Relaxed structures: Pm-3m SrTiO3(110) on Ia-3 Y2O3(110)

4 cells of SrTiO3(110) on 1 of Y2O3(110), with [1-1-2] along [1-1-1]; the film is strained by −4.1% and −4.1% in the plane and +2.7% along its normal. The learned potential PET-MAD placed the film on the substrate, for up to three pairs of terminations. DFT then relaxed up to 6 Å on each side of the interface, with the rest of the substrate held and the rest of the film rigid, and the same atoms of each slab alone.

The strained slab of Pm-3m SrTiO3(110) alone (84 O, 28 Sr and 28 Ti atoms), relaxed in r2SCAN+rVV10:
140
Lattice="9.167 0 0 -3.0557 8.6428 0 0 0 33.6" pbc="T T F"
O 2.3 0.037 7.218
O -0.755 2.198 7.218
O 5.356 4.359 7.218
O 2.301 6.519 7.218
O 5.798 1.743 7.99
O 2.742 3.903 7.992
O -0.313 6.064 7.992
O 5.798 8.225 7.991
Ti 7.588 1.034 8.213
Ti 4.532 3.194 8.213
Ti 1.477 5.355 8.213
Ti -1.579 7.515 8.213
Sr 1.369 1.96 8.382
Sr 7.48 4.121 8.382
Sr 4.424 6.282 8.382
Sr 1.369 8.442 8.381
O 3.588 1.858 9.666
O 0.532 4.019 9.666
O 6.644 6.179 9.666
O 3.587 8.341 9.666
O 8.136 1.809 9.791
O 5.081 3.97 9.792
O 2.025 6.13 9.791
O -1.031 8.291 9.792
Ti 2.895 0.878 11.113
O 1.306 1.872 11.112
Ti -0.161 3.038 11.113
O 7.417 4.032 11.113
Ti 5.95 5.199 11.113
O 4.361 6.193 11.112
Ti 2.895 7.36 11.113
O 1.305 8.353 11.113
Sr 5.927 1.925 11.17
Sr 2.871 4.085 11.17
Sr -0.185 6.246 11.17
Sr 5.927 8.407 11.17
O 3.63 1.918 12.523
O 0.575 4.079 12.523
O 6.686 6.24 12.523
O 3.63 8.4 12.523
O 8.217 1.923 12.577
O 5.162 4.084 12.577
O 2.106 6.244 12.577
O -0.95 8.405 12.577
Ti 7.453 0.842 13.963
Sr 1.342 1.923 13.963
O 5.925 1.923 13.963
Ti 4.397 3.003 13.963
O 2.869 4.083 13.963
Sr 7.453 4.083 13.963
Ti 1.342 5.164 13.963
O -0.186 6.244 13.963
Sr 4.397 6.244 13.963
Ti -1.714 7.324 13.963
Sr 1.342 8.405 13.963
O 5.925 8.405 13.963
O 3.633 1.923 15.38
O 8.217 1.923 15.38
O 0.578 4.083 15.38
O 5.161 4.083 15.38
O 2.105 6.244 15.38
O 6.689 6.244 15.38
O -0.95 8.405 15.38
O 3.633 8.405 15.38
Ti 2.869 0.842 16.797
O 1.342 1.923 16.797
Sr 5.925 1.923 16.797
Ti -0.186 3.003 16.797
Sr 2.869 4.083 16.797
O 7.453 4.083 16.797
Ti 5.925 5.164 16.797
Sr -0.186 6.244 16.797
O 4.397 6.244 16.797
Ti 2.869 7.324 16.797
O 1.342 8.405 16.797
Sr 5.925 8.405 16.797
O 3.633 1.923 18.214
O 8.217 1.923 18.214
O 0.578 4.083 18.214
O 5.161 4.083 18.214
O 2.105 6.244 18.214
O 6.689 6.244 18.214
O -0.95 8.405 18.214
O 3.633 8.405 18.214
Ti 7.453 0.842 19.632
Sr 1.342 1.923 19.632
O 5.925 1.923 19.632
Ti 4.397 3.003 19.632
O 2.869 4.083 19.632
Sr 7.453 4.083 19.632
Ti 1.342 5.164 19.632
O -0.186 6.244 19.632
Sr 4.397 6.244 19.632
Ti -1.714 7.324 19.632
Sr 1.342 8.405 19.632
O 5.925 8.405 19.632
O 3.633 1.923 21.049
O 8.217 1.923 21.049
O 0.578 4.083 21.049
O 5.161 4.083 21.049
O 2.105 6.244 21.049
O 6.689 6.244 21.049
O -0.95 8.405 21.049
O 3.633 8.405 21.049
Sr 5.938 1.945 22.418
Sr 2.883 4.106 22.418
Sr -0.173 6.266 22.418
Sr 5.938 8.427 22.418
Ti 2.903 0.896 22.481
O 1.323 1.898 22.481
Ti -0.153 3.057 22.481
O 7.435 4.059 22.481
Ti 5.959 5.217 22.481
O 4.379 6.22 22.481
Ti 2.903 7.378 22.481
O 1.323 8.38 22.481
O 8.152 1.828 23.811
O 5.096 3.989 23.811
O 2.041 6.15 23.811
O -1.015 8.31 23.811
O 3.6 1.876 23.925
O 0.544 4.037 23.925
O 6.655 6.198 23.925
O 3.6 8.358 23.925
Sr 1.383 1.985 25.208
Sr 7.494 4.145 25.208
Sr 4.438 6.306 25.208
Sr 1.382 8.467 25.208
Ti 7.605 1.058 25.385
Ti 4.55 3.219 25.385
Ti 1.494 5.38 25.385
Ti -1.562 7.541 25.385
O 5.814 1.765 25.617
O 2.758 3.925 25.617
O -0.298 6.086 25.617
O 5.814 8.247 25.617
O 2.315 0.063 26.388
O -0.741 2.223 26.388
O 5.371 4.384 26.388
O 2.315 6.545 26.388

The interface (144 O, 28 Sr, 28 Ti and 40 Y atoms), relaxed in r2SCAN+rVV10:
240
Lattice="9.167 0 0 -3.0557 8.6428 0 0 0 51.2" pbc="T T F"
O 5.155 0.825 6.514
O 5.423 8.007 6.527
Y 1.737 5.123 6.561
O 3.927 5.138 6.601
O -0.431 5.522 6.724
Y 4.38 2.929 6.762
O 2.05 3.072 6.847
Y -1.753 7.263 6.775
Y 7.308 1.183 6.935
O 6.492 3.27 6.91
Y 4.395 6.605 8.139
O -0.757 8.548 8.14
O 2.039 6.404 8.27
O -0.489 2.272 8.424
Y -1.496 4.283 8.39
O 6.604 6.33 8.546
Y 1.501 8.625 8.457
Y 1.686 2.013 8.742
O 6.793 0.095 8.793
O 4.019 2.173 8.785
O 6.594 3.25 10.204
O 4.067 5.609 10.183
Y -1.328 7.403 10.156
O -0.473 5.261 10.288
Y 7.82 1.367 10.367
Y 1.728 5.679 10.386
O 0.85 0.788 10.542
O 2.052 3.471 10.453
O 0.835 7.836 10.529
Y 4.398 3.394 10.607
O 3.917 8.638 11.917
Y 7.441 4.462 11.993
O -2.329 6.713 11.998
O 3.783 1.839 12.155
Y 1.528 2.161 12.236
Y 4.583 6.482 12.236
O -0.727 2.482 12.317
O 2.329 6.251 12.474
Y 1.726 8.502 12.479
O 5.25 4.326 12.555
Y 7.838 0.94 13.864
O 2.194 3.515 13.943
O 0.994 0.853 14.025
O -0.862 5.123 13.952
Y 4.385 2.96 14.107
Y -1.726 7.282 14.107
O 0.473 7.704 14.19
O 5.638 1.08 14.271
O 5.117 7.377 14.262
Y 1.329 5.542 14.35
O 8.173 2.119 15.74
Y 1.329 2.301 15.735
O 5.385 4.231 15.659
O 2.583 6.624 15.897
Y 4.583 0 15.978
Y -1.528 4.321 15.978
O 3.529 2.018 16.06
Y 4.782 6.342 16.221
O -2.061 6.524 16.216
O 0.727 4.412 16.297
Y 4.782 3.101 17.606
O 0.994 1.265 17.694
O 0.473 7.563 17.686
O 5.638 0.939 17.767
Y 7.838 1.361 17.85
Y 1.726 5.683 17.85
O 5.117 7.789 17.932
O 6.973 3.52 18.005
O 3.917 5.128 18.013
Y -1.726 7.703 18.093
O 0.853 4.327 19.392
Y 4.376 0.151 19.479
O 3.789 2.398 19.487
O 6.842 6.155 19.643
Y 1.532 2.167 19.694
Y 4.59 6.476 19.726
O 2.334 6.817 19.811
Y -1.315 4.174 19.935
O 2.186 0.006 20.047
O 8.437 1.923 19.951
O 5.224 0.825 21.448
Y 1.741 5.293 21.371
O 4.053 5.182 21.519
O 5.25 7.805 21.46
Y 4.371 2.973 21.635
Y -1.738 7.258 21.636
O 2.078 3.089 21.689
O 6.574 3.383 21.671
O -0.467 5.383 21.756
Y 7.446 1.178 21.855
O -0.757 8.595 23.105
O -0.455 2.309 23.263
Y 7.619 4.258 23.326
O 2.053 6.417 23.271
Y 4.371 6.607 23.253
Y 1.524 8.606 23.415
Y 1.728 1.962 23.521
O 6.61 6.261 23.569
O 6.814 0.073 23.775
O 3.981 2.297 23.793
O 7.002 3.616 25.389
O 4.194 5.756 25.366
Sr -1.471 7.62 25.444
O 1.041 1.255 25.531
O 0.876 8.009 25.493
Sr 7.776 1.324 25.641
Sr 1.823 5.82 25.913
O 0.403 3.791 26.046
Sr 4.75 3.527 26.183
O 3.262 7.893 26.656
Ti 1.63 2.423 26.835
Ti -1.292 4.523 26.784
O 6.493 5.811 26.787
Ti 4.765 6.748 26.841
Ti 4.703 0.271 26.893
O 3.337 1.637 26.858
O 5.867 1.636 27.611
O 5.71 8.218 27.623
O 2.496 3.953 27.725
O -0.198 5.84 27.735
O 7.397 3.646 28.241
O 0.975 1.731 28.32
O 4.18 5.921 28.29
O 1.145 8.101 28.374
Ti 0.149 0.249 29.306
Ti 6.295 2.383 29.322
O 4.761 3.49 29.264
Ti 0.174 6.731 29.35
Ti 3.208 4.584 29.36
O -1.362 7.823 29.381
Sr 3.171 1.334 29.595
O 7.783 1.293 29.577
Sr 6.304 5.621 29.552
O 1.739 5.716 29.621
Sr 3.236 7.808 29.616
Sr 0.182 3.535 29.684
O 5.457 1.344 30.728
O 5.531 7.764 30.736
O 2.491 3.464 30.761
O -0.627 5.66 30.769
O 0.927 1.303 30.912
O 7.001 3.49 30.879
O 4.023 5.593 30.912
O 0.879 7.812 30.945
Ti 4.761 0.266 32.253
O 3.233 1.347 32.253
Sr 7.817 1.347 32.253
Ti 1.706 2.427 32.253
O 0.178 3.507 32.253
Sr 4.761 3.507 32.253
Ti -1.35 4.588 32.253
Sr 1.706 5.668 32.253
O 6.289 5.668 32.253
Ti 4.761 6.748 32.253
Sr -1.35 7.829 32.253
O 3.233 7.829 32.253
O 0.942 1.347 33.67
O 5.525 1.347 33.67
O 2.47 3.507 33.67
O 7.053 3.507 33.67
O -0.586 5.668 33.67
O 3.997 5.668 33.67
O 0.942 7.829 33.67
O 5.525 7.829 33.67
Ti 0.178 0.266 35.087
Sr 3.233 1.347 35.087
O 7.817 1.347 35.087
Ti 6.289 2.427 35.087
Sr 0.178 3.507 35.087
O 4.761 3.507 35.087
Ti 3.233 4.588 35.087
O 1.706 5.668 35.087
Sr 6.289 5.668 35.087
Ti 0.178 6.748 35.087
O -1.35 7.829 35.087
Sr 3.233 7.829 35.087
O 0.942 1.347 36.505
O 5.525 1.347 36.505
O 2.47 3.507 36.505
O 7.053 3.507 36.505
O -0.586 5.668 36.505
O 3.997 5.668 36.505
O 0.942 7.829 36.505
O 5.525 7.829 36.505
Ti 4.761 0.266 37.922
O 3.233 1.347 37.922
Sr 7.817 1.347 37.922
Ti 1.706 2.427 37.922
O 0.178 3.507 37.922
Sr 4.761 3.507 37.922
Ti -1.35 4.588 37.922
Sr 1.706 5.668 37.922
O 6.289 5.668 37.922
Ti 4.761 6.748 37.922
Sr -1.35 7.829 37.922
O 3.233 7.829 37.922
O 0.942 1.347 39.339
O 5.525 1.347 39.339
O 2.47 3.507 39.339
O 7.053 3.507 39.339
O -0.586 5.668 39.339
O 3.997 5.668 39.339
O 0.942 7.829 39.339
O 5.525 7.829 39.339
Sr 3.217 1.326 40.708
Sr 0.161 3.487 40.708
Sr 6.273 5.648 40.708
Sr 3.217 7.809 40.708
Ti 0.138 0.217 40.772
O 7.834 1.372 40.771
Ti 6.25 2.377 40.772
O 4.778 3.532 40.771
Ti 3.194 4.538 40.772
O 1.723 5.693 40.771
Ti 0.138 6.699 40.772
O -1.333 7.854 40.771
O 1.009 1.439 42.101
O 7.121 3.6 42.101
O 4.065 5.761 42.101
O 1.009 7.921 42.101
O 5.558 1.394 42.216
O 2.502 3.554 42.216
O -0.554 5.715 42.216
O 5.558 7.876 42.216
Sr 7.772 1.287 43.498
Sr 4.717 3.448 43.498
Sr 1.661 5.609 43.498
Sr -1.395 7.769 43.498
Ti 4.608 0.05 43.676
Ti 1.553 2.211 43.676
Ti -1.503 4.372 43.676
Ti 4.608 6.532 43.676
O 3.345 1.504 43.907
O 0.29 3.665 43.907
O 6.401 5.825 43.907
O 3.346 7.986 43.907
O 0.728 1.049 44.678
O 6.84 3.209 44.678
O 3.784 5.37 44.678
O 0.728 7.531 44.678
